Relaxed structures from a DFT study of interstitial H in amorphous InGaZnO4 (cooled at 3 K/ps)

They can include metastable forms and reference structures, such as a clean host or a free molecule. Learned potentials proposed many of the starting structures, and made any amorphous part.

A periodic cell (Ga24HIn24O96Zn24, charge -1), relaxed in r2SCAN:
169
Lattice="12.8984 0 0 0 12.8984 0 0 0 12.8984" pbc="T T T"
Zn 5.826 8.43 0.024
Zn 3.315 6.605 0.223
O 9.701 11.93 0.193
O 1.554 2.924 0.279
O 7.595 4.396 0.326
O 11.655 1.297 0.367
O 4.722 2.237 0.42
Zn 8.02 6.385 0.386
O 12.661 7.1 0.376
Ga 7.86 12.128 0.375
H 9.588 2.518 0.457
O 5.756 12.158 0.616
O 11.667 4.034 0.673
Ga 10.922 7.65 0.822
Zn 5.816 4.877 1.091
O 9.74 6.333 1.104
O 4.801 9.505 1.231
O 7.807 0.836 1.274
Ga 0.958 12.211 1.345
O 6.434 6.9 1.433
O 7.598 10.503 1.367
O 3.964 5.101 1.544
Zn 10.683 0.056 1.557
In 12.867 2.447 1.613
O 12.148 11.558 1.588
In 8.411 2.87 1.705
In 3.191 3.124 1.673
O 2.637 7.656 1.694
In 5.804 1.069 1.869
O 1.046 5.179 1.874
Zn 3.054 9.504 2.112
Ga 5.875 10.664 2.099
O 2.383 11.326 2.057
Zn 10.819 4.972 2.17
O 10.706 8.888 2.19
In 0.671 7.259 2.357
Zn 8.981 9.78 2.367
O 0.953 0.808 2.459
O 6.549 3.073 2.634
O 3.99 1.513 2.907
Zn 3.463 6.392 3.001
O 11.698 6.505 3.104
Zn 3.354 12.55 3.129
O 10.373 1.097 3.209
O 9.541 3.855 3.198
O 0.525 9.155 3.243
O 5.317 12.093 3.165
O 12.256 3.495 3.327
In 11.757 10.426 3.278
In 6.709 7.557 3.381
O 2.137 3.302 3.537
Ga 0.853 4.6 3.679
O 6.179 9.552 3.745
O 9.74 11.148 3.713
O 8.72 8.326 3.792
O 7.202 0.896 4.049
Ga 10.487 7.58 3.967
Zn 8.954 0.07 4.133
O 1.763 6.272 4.094
Ga 11.027 2.482 4.249
O 4.781 6.919 4.247
O 3.255 9.521 4.153
Zn 0.714 0.34 4.293
Ga 6.402 2.571 4.486
O 7.149 5.82 4.462
O 4.918 3.742 4.729
In 3.39 2.255 4.86
O 12.777 11.477 4.891
Ga 6.073 12.494 4.859
O 2.562 0.151 4.979
In 8.802 4.757 4.973
Ga 4.842 9.646 5.023
In 1.416 9.778 4.998
Ga 5.449 5.446 5.107
O 11.049 9.028 5.123
O 12.387 1.459 5.348
In 8.985 9.923 5.349
O 10.16 6.342 5.392
O 7.564 11.52 5.515
O 5.252 1.224 5.667
O 10.418 3.452 5.733
O 0.275 4.834 5.705
O 7.509 3.258 5.817
O 4.839 11.384 5.756
Ga 1.351 6.39 5.876
O 9.545 0.577 6.078
O 0.661 8.091 6.19
In 11.445 12.553 6.214
Zn 0.527 2.821 6.418
Zn 11.36 5.081 6.389
Ga 3.29 12.101 6.418
O 2.429 2.88 6.583
O 5.149 8.838 6.646
Zn 9.116 2.326 6.678
O 8.044 8.653 6.698
Ga 11.918 8.785 6.772
O 2.192 10.645 6.784
O 5.348 5.526 6.947
O 2.711 6.163 7.022
Zn 9.103 7.128 6.964
O 10.13 10.95 7.033
In 8.243 12.234 7.343
O 8.554 5.372 7.378
Ga 5.25 1.278 7.564
In 4.328 7.262 7.74
In 6.793 4.199 7.76
O 10.782 7.817 7.802
Ga 6.639 9.12 7.77
O 3.764 0.208 7.873
In 3.355 4.231 7.865
O 12.501 2.627 8.123
O 5.077 3.013 8.135
O 6.875 0.72 8.172
O 12.661 9.812 8.161
O 12.129 12.597 8.152
O 8.568 2.909 8.386
O 11.4 5.148 8.409
Ga 1.612 9.91 8.384
O 7.126 10.715 8.517
O 1.516 4.66 8.937
O 5.958 7.881 8.953
O 2.68 8.398 8.98
In 11.023 11.025 9.047
Ga 12.543 1.131 9.183
Ga 12.738 4.064 9.224
Ga 11.368 6.867 9.249
In 9.292 4.729 9.311
O 9.125 12.536 9.322
O 3.986 5.751 9.443
Zn 2.92 12.874 9.594
In 1.941 6.514 9.741
O 2.291 10.972 9.749
In 8.131 1.465 9.83
O 7.17 4.971 9.84
O 1.272 0.925 9.995
Ga 8.047 11.124 10.045
O 0.018 7.285 10.073
O 9.862 6.548 10.222
O 9.445 9.972 10.309
O 11.309 1.36 10.528
In 5.891 6.574 10.57
O 3.35 2.716 10.804
O 9.029 3.309 10.943
In 3.398 9.274 10.904
O 4.346 0.135 10.982
O 6.555 2.197 11.034
O 12.346 4.116 10.995
Zn 9.118 8.133 11.039
O 11.969 11.231 10.954
Zn 3.672 4.541 11.128
O 5.221 10.084 11.219
Zn 1.054 11.13 11.3
O 7.29 12.058 11.411
Ga 4.792 1.857 11.524
Ga 7.128 3.922 11.465
Zn 1.779 1.769 11.638
O 2.162 5.732 11.747
Zn 12.857 8.324 11.74
Zn 12.083 0.108 11.821
O 4.369 7.563 11.78
O 7.399 7.606 11.816
Ga 5.41 11.77 11.757
O 5.447 4.883 11.867
O 1.558 9.349 11.891
In 10.841 2.891 11.96
Zn 10.516 10.537 12.143
O 10.806 8.642 12.151
O 1.139 12.694 12.467
In 0.446 5.004 12.741

A periodic cell (Ga24HIn24O96Zn24, charge -1), relaxed in HSE06:
169
Lattice="12.8984 0 0 0 12.8984 0 0 0 12.8984" pbc="T T T"
Zn 3.268 6.63 0.21
O 9.702 11.915 0.224
O 1.557 2.918 0.296
O 7.564 4.41 0.309
O 11.642 1.307 0.375
O 4.723 2.226 0.416
H 9.557 2.525 0.426
Zn 8.012 6.405 0.367
O 12.656 7.109 0.382
Ga 7.866 12.123 0.396
O 5.737 12.158 0.637
O 11.67 4.027 0.659
Ga 10.924 7.676 0.834
Zn 5.779 4.968 1.009
O 9.738 6.359 1.05
O 7.797 0.834 1.279
O 4.8 9.509 1.252
O 6.437 6.926 1.423
O 7.592 10.516 1.394
Ga 0.956 12.216 1.371
O 3.94 5.1 1.516
Zn 10.694 0.059 1.569
In 12.861 2.446 1.602
O 12.153 11.562 1.631
In 8.381 2.884 1.675
In 3.204 3.119 1.661
O 2.608 7.662 1.698
In 5.799 1.067 1.865
O 1.017 5.193 1.869
Zn 10.794 4.993 2.123
Zn 3.058 9.504 2.13
Ga 5.872 10.669 2.112
O 2.371 11.329 2.091
O 10.693 8.913 2.193
In 0.65 7.262 2.365
Zn 8.972 9.803 2.407
O 0.93 0.817 2.473
O 6.556 3.011 2.655
O 3.986 1.51 2.893
Zn 3.438 6.38 2.989
O 9.506 3.9 3.119
O 11.659 6.532 3.069
Zn 3.372 12.547 3.144
O 10.405 1.088 3.242
O 5.334 12.1 3.182
O 12.274 3.471 3.329
O 0.504 9.142 3.275
In 11.753 10.42 3.297
In 6.697 7.558 3.375
O 2.172 3.33 3.523
Ga 0.857 4.59 3.664
O 6.162 9.539 3.75
O 8.709 8.335 3.808
O 9.748 11.141 3.762
Ga 10.467 7.584 3.975
O 7.238 0.869 4.112
O 1.736 6.266 4.085
Zn 8.987 0.074 4.163
O 4.784 6.884 4.212
O 3.249 9.512 4.176
Zn 0.72 0.318 4.303
Ga 11.103 2.432 4.283
Ga 6.418 2.543 4.497
O 7.161 5.843 4.468
O 4.944 3.729 4.736
In 3.406 2.266 4.839
In 8.806 4.741 4.895
O 12.767 11.467 4.913
Ga 6.092 12.48 4.877
O 2.569 0.163 4.984
Ga 4.839 9.65 5.032
In 1.415 9.769 5.007
Ga 5.464 5.436 5.093
O 11.039 9.013 5.145
O 12.414 1.442 5.385
O 10.143 6.316 5.37
In 8.991 9.919 5.384
O 7.555 11.485 5.568
O 5.251 1.221 5.659
O 10.41 3.442 5.687
O 0.267 4.834 5.711
O 7.524 3.281 5.798
O 4.831 11.385 5.755
Ga 1.35 6.38 5.869
O 9.563 0.566 6.117
O 0.67 8.084 6.189
In 11.451 12.538 6.242
Zn 0.561 2.829 6.442
Zn 11.34 5.063 6.385
Ga 3.289 12.109 6.416
O 2.462 2.896 6.562
O 5.156 8.838 6.648
Zn 9.111 2.336 6.659
O 8.06 8.656 6.732
Ga 11.93 8.765 6.776
O 2.185 10.655 6.78
O 5.363 5.536 6.932
Zn 9.104 7.114 6.946
O 2.738 6.164 6.98
O 10.132 10.954 7.066
O 8.559 5.372 7.401
In 8.243 12.233 7.364
Ga 5.245 1.295 7.549
In 6.804 4.217 7.738
In 4.334 7.259 7.725
In 3.37 4.252 7.836
O 10.81 7.77 7.781
Ga 6.64 9.124 7.779
O 3.767 0.217 7.866
O 12.549 2.615 8.145
O 5.088 3.034 8.107
O 6.867 0.727 8.153
O 12.665 9.804 8.157
O 12.125 12.593 8.171
O 8.559 2.92 8.372
O 11.394 5.116 8.416
Ga 1.615 9.909 8.376
O 7.131 10.711 8.541
O 1.516 4.681 8.901
O 5.937 7.886 8.951
O 2.67 8.389 8.972
In 11.039 11.013 9.053
Ga 12.569 1.121 9.198
Ga 12.751 4.064 9.23
Ga 11.372 6.837 9.24
In 9.278 4.737 9.311
O 9.091 12.57 9.344
O 3.973 5.755 9.421
Zn 2.944 12.86 9.593
In 1.938 6.511 9.734
O 2.296 10.96 9.743
In 8.106 1.494 9.796
O 7.162 4.978 9.835
O 1.289 0.894 10.017
O 0.016 7.264 10.063
Ga 8.056 11.137 10.057
O 9.864 6.549 10.208
O 9.462 9.991 10.3
O 11.347 1.374 10.542
In 5.889 6.584 10.559
O 3.361 2.711 10.818
O 9.036 3.319 10.925
In 3.38 9.262 10.885
O 4.369 0.129 10.988
O 6.56 2.205 11.026
O 12.366 4.113 10.999
Zn 9.133 8.136 11.033
O 11.971 11.243 10.951
Zn 3.663 4.544 11.104
O 5.176 10.075 11.265
Zn 1.055 11.132 11.299
Ga 7.127 3.93 11.448
Ga 4.803 1.851 11.525
O 7.284 11.998 11.452
Zn 1.796 1.765 11.649
O 2.143 5.727 11.734
Zn 12.849 8.307 11.73
Zn 12.095 0.117 11.835
O 5.439 4.896 11.832
O 4.351 7.558 11.762
O 7.391 7.619 11.789
Ga 5.406 11.758 11.785
O 1.55 9.34 11.86
In 10.843 2.896 11.95
Zn 10.52 10.549 12.134
O 10.805 8.652 12.155
O 1.132 12.678 12.492
In 0.437 5.009 12.745
Zn 5.799 8.467 12.887

A periodic cell (Ga24HIn24O96Zn24, charge -1), relaxed in r2SCAN:
169
Lattice="12.8984 0 0 0 12.8984 0 0 0 12.8984" pbc="T T T"
Zn 5.848 8.311 0.137
O 9.647 11.917 0.164
O 11.411 1.339 0.314
O 1.501 2.94 0.274
Zn 3.37 6.609 0.251
Ga 7.826 12.192 0.317
O 4.637 2.277 0.397
O 7.679 4.278 0.428
Zn 8.014 6.286 0.434
O 12.659 7.085 0.379
O 11.556 4.03 0.512
O 5.816 12.226 0.552
Ga 10.923 7.663 0.822
O 7.801 0.991 1.113
O 9.746 6.346 1.11
O 4.822 9.539 1.185
Zn 5.851 4.752 1.256
Ga 0.905 12.161 1.347
O 7.614 10.593 1.406
In 12.764 2.402 1.498
O 6.439 6.828 1.498
Zn 10.617 0.012 1.554
O 3.962 5.08 1.577
In 3.109 3.121 1.674
O 2.674 7.648 1.712
O 12.076 11.575 1.663
In 5.769 1.114 1.829
In 8.415 2.809 1.842
O 1.001 5.154 1.86
Zn 10.843 4.982 2.114
Zn 3.075 9.505 2.1
Ga 5.897 10.647 2.118
O 2.352 11.314 2.071
O 10.7 8.883 2.199
O 0.887 0.811 2.4
In 0.694 7.245 2.352
Zn 8.997 9.813 2.365
O 6.483 3.109 2.655
O 3.969 1.518 2.903
Zn 3.497 6.376 3.039
O 10.178 1.211 3.104
O 11.71 6.493 3.094
O 5.3 12.095 3.115
Zn 3.341 12.554 3.106
O 12.206 3.475 3.225
O 9.536 3.905 3.165
O 0.548 9.143 3.229
In 11.764 10.391 3.317
In 6.738 7.528 3.433
O 2.106 3.282 3.562
Ga 0.814 4.574 3.656
O 6.183 9.535 3.746
O 9.759 11.168 3.738
O 8.726 8.336 3.79
O 7.16 0.916 3.947
Ga 10.486 7.562 3.949
O 1.767 6.249 4.052
O 3.287 9.497 4.133
Zn 8.914 0.066 4.175
Zn 0.728 0.33 4.244
Ga 11.007 2.475 4.214
O 4.812 6.915 4.292
Ga 6.382 2.571 4.534
O 7.154 5.757 4.453
O 4.915 3.746 4.818
Ga 6.054 12.496 4.813
In 3.383 2.258 4.872
O 12.811 11.468 4.885
O 2.563 0.144 4.965
In 8.801 4.729 5.021
Ga 4.852 9.61 5.041
In 1.454 9.746 4.981
O 11.086 9.016 5.085
Ga 5.465 5.452 5.196
O 12.357 1.447 5.264
O 10.153 6.331 5.374
In 8.993 9.915 5.354
O 7.589 11.575 5.454
O 0.295 4.801 5.643
O 5.264 1.201 5.662
O 10.434 3.448 5.717
O 4.846 11.371 5.724
O 7.546 3.194 5.859
Ga 1.435 6.327 5.856
O 9.56 0.617 6.069
O 0.731 8.031 6.182
In 11.443 12.535 6.166
Zn 0.518 2.802 6.365
Zn 11.394 5.104 6.355
Ga 3.296 12.086 6.404
O 2.413 2.816 6.613
O 8.039 8.614 6.667
O 5.147 8.82 6.675
Ga 11.983 8.76 6.715
Zn 9.198 2.349 6.808
O 2.938 6.046 6.798
O 2.22 10.612 6.762
O 5.558 5.569 7.022
Zn 9.109 7.098 6.988
O 10.12 10.953 6.985
In 8.239 12.256 7.313
O 8.618 5.309 7.399
Ga 5.235 1.249 7.571
O 10.802 7.844 7.717
In 6.852 4.122 7.844
In 4.377 7.207 7.777
Ga 6.654 9.082 7.772
O 3.754 0.174 7.877
In 3.347 4.188 7.896
O 12.489 2.647 8.073
O 5.076 3.002 8.08
O 12.678 9.789 8.12
O 12.161 12.579 8.083
O 6.863 0.703 8.178
O 11.51 5.229 8.351
Ga 1.625 9.883 8.361
O 8.612 2.857 8.545
O 7.119 10.705 8.454
O 1.492 4.83 8.746
O 6.015 7.856 8.994
O 2.698 8.362 8.957
In 11.001 11.04 9
Ga 12.552 1.125 9.106
Ga 12.785 4.101 9.15
Ga 11.372 6.938 9.19
In 9.357 4.746 9.333
O 9.135 12.472 9.262
O 4.008 5.752 9.452
Zn 2.843 12.854 9.597
O 2.261 10.944 9.737
In 1.956 6.534 9.815
O 1.258 0.978 9.966
In 8.013 1.321 9.957
O 7.298 4.878 9.975
O 9.78 6.725 10.031
Ga 8.008 11.106 9.997
O 12.889 7.214 10.129
O 9.386 9.97 10.336
O 11.316 1.278 10.448
H 10.568 4.335 10.589
In 6.015 6.545 10.612
O 3.301 2.911 10.673
O 6.285 2.227 10.876
In 3.454 9.273 10.887
O 11.931 11.187 10.889
O 4.205 0.159 11.012
O 12.89 3.736 10.959
Zn 9.099 8.155 11.07
O 5.234 10.185 11.098
Zn 3.804 4.65 11.192
Zn 1.528 2.357 11.28
Zn 1.007 11.033 11.284
O 7.275 12.185 11.299
O 8.767 2.648 11.419
Ga 4.595 1.898 11.492
Ga 7.128 3.738 11.572
In 10.828 2.864 11.749
Zn 12.842 8.319 11.745
Ga 5.385 11.852 11.696
Zn 12.08 0.111 11.796
O 2.195 5.751 11.786
O 4.434 7.563 11.786
O 7.431 7.579 11.909
O 1.598 9.263 11.85
O 5.551 4.905 11.969
Zn 10.472 10.55 12.078
O 10.817 8.654 12.159
O 0.963 12.535 12.47
In 0.454 4.994 12.743

A periodic cell (Ga24HIn24O96Zn24, charge -1), relaxed in HSE06:
169
Lattice="12.8984 0 0 0 12.8984 0 0 0 12.8984" pbc="T T T"
Zn 3.293 6.676 0.211
O 9.65 11.912 0.202
O 11.422 1.349 0.323
O 1.505 2.946 0.298
O 4.652 2.263 0.403
O 7.589 4.343 0.388
Zn 8 6.382 0.398
O 12.653 7.088 0.378
Ga 7.836 12.2 0.351
O 11.569 4.025 0.49
O 5.822 12.245 0.586
Ga 10.924 7.679 0.825
O 9.742 6.355 1.023
O 7.817 1.002 1.149
Zn 5.766 4.962 1.063
O 4.812 9.56 1.223
O 6.429 6.907 1.448
O 7.604 10.598 1.422
Ga 0.9 12.159 1.379
In 12.768 2.406 1.502
O 3.912 5.098 1.528
Zn 10.645 0.02 1.571
In 3.136 3.116 1.658
O 2.627 7.664 1.709
O 12.083 11.555 1.688
In 5.766 1.11 1.847
In 8.304 2.894 1.761
O 0.955 5.172 1.863
Zn 10.821 4.991 2.058
Zn 3.072 9.506 2.123
Ga 5.9 10.649 2.149
O 2.329 11.312 2.128
O 10.677 8.893 2.199
O 0.856 0.81 2.422
In 0.658 7.248 2.359
Zn 8.977 9.822 2.402
O 6.468 3.016 2.714
O 3.952 1.503 2.889
O 9.496 3.912 3.044
Zn 3.461 6.376 3.013
O 11.655 6.511 3.051
O 5.322 12.101 3.146
Zn 3.361 12.54 3.133
O 10.317 1.118 3.205
O 12.224 3.45 3.239
O 0.513 9.126 3.265
In 11.744 10.381 3.331
In 6.716 7.525 3.403
O 2.152 3.319 3.54
Ga 0.822 4.564 3.648
O 8.703 8.33 3.8
O 6.167 9.52 3.756
O 9.748 11.138 3.784
O 7.216 0.86 4.043
O 1.739 6.251 4.044
Ga 10.455 7.561 3.951
Zn 8.969 0.065 4.207
O 4.817 6.862 4.241
O 3.274 9.472 4.162
Zn 0.732 0.298 4.261
Ga 11.116 2.394 4.262
O 7.175 5.774 4.442
Ga 6.404 2.516 4.566
In 3.401 2.261 4.844
O 4.944 3.715 4.844
In 8.816 4.689 4.899
O 12.788 11.45 4.905
Ga 6.083 12.467 4.852
O 2.569 0.155 4.978
Ga 4.845 9.619 5.048
In 1.444 9.742 4.987
O 11.061 8.995 5.102
Ga 5.491 5.426 5.157
O 12.417 1.424 5.337
O 10.13 6.288 5.342
In 8.995 9.902 5.39
O 7.57 11.508 5.54
O 0.295 4.801 5.642
O 5.268 1.187 5.671
O 10.427 3.429 5.659
O 4.827 11.37 5.73
O 7.571 3.22 5.843
Ga 1.418 6.336 5.843
O 9.581 0.594 6.127
O 0.72 8.039 6.177
In 11.453 12.514 6.205
Zn 11.376 5.077 6.343
Zn 0.57 2.809 6.403
Ga 3.293 12.1 6.414
O 2.463 2.84 6.586
O 8.06 8.609 6.706
O 5.164 8.82 6.668
Ga 11.975 8.753 6.722
Zn 9.196 2.359 6.789
O 2.909 6.084 6.806
O 2.203 10.631 6.76
O 5.534 5.562 6.989
Zn 9.108 7.067 6.958
O 10.131 10.943 7.026
In 8.243 12.25 7.347
O 8.628 5.3 7.431
Ga 5.239 1.265 7.574
In 4.382 7.215 7.746
O 10.818 7.793 7.696
In 6.866 4.147 7.811
In 3.386 4.223 7.838
Ga 6.662 9.091 7.776
O 3.759 0.187 7.883
O 12.531 2.629 8.094
O 5.101 3.023 8.071
O 12.674 9.782 8.123
O 12.161 12.57 8.114
O 6.861 0.703 8.181
O 11.538 5.203 8.339
Ga 1.619 9.889 8.354
O 8.605 2.864 8.535
O 7.121 10.696 8.501
O 1.527 4.795 8.749
O 2.689 8.368 8.942
O 5.989 7.864 8.978
In 11.014 11.03 9.019
Ga 12.567 1.114 9.128
Ga 12.808 4.091 9.156
Ga 11.382 6.9 9.171
In 9.348 4.741 9.345
O 9.114 12.505 9.292
O 4.001 5.765 9.415
Zn 2.863 12.855 9.611
O 2.273 10.936 9.734
In 1.951 6.529 9.766
In 8.015 1.359 9.937
O 1.262 0.951 10
O 7.293 4.897 9.963
O 9.812 6.702 10.046
Ga 8.031 11.121 10.021
O 0.001 7.21 10.095
O 9.419 9.99 10.322
O 11.338 1.288 10.467
H 10.605 4.298 10.532
In 5.997 6.564 10.585
O 3.315 2.878 10.707
O 6.297 2.224 10.882
In 3.423 9.271 10.85
O 11.938 11.204 10.897
O 4.241 0.136 11.021
O 0.008 3.74 10.964
Zn 9.131 8.163 11.042
Zn 3.757 4.652 11.133
Zn 1.534 2.361 11.29
O 5.2 10.133 11.252
Zn 1.01 11.036 11.295
O 7.273 12.129 11.35
O 8.767 2.685 11.417
Ga 4.614 1.877 11.508
Ga 7.11 3.763 11.532
In 10.833 2.862 11.749
O 2.167 5.762 11.75
O 4.399 7.569 11.747
Zn 12.838 8.291 11.727
Ga 5.395 11.833 11.744
Zn 12.105 0.12 11.815
O 7.411 7.633 11.842
O 1.587 9.256 11.822
O 5.51 4.927 11.893
Zn 10.489 10.565 12.092
O 10.82 8.668 12.163
O 0.974 12.518 12.505
In 0.458 4.993 12.746
Zn 5.811 8.482 12.886
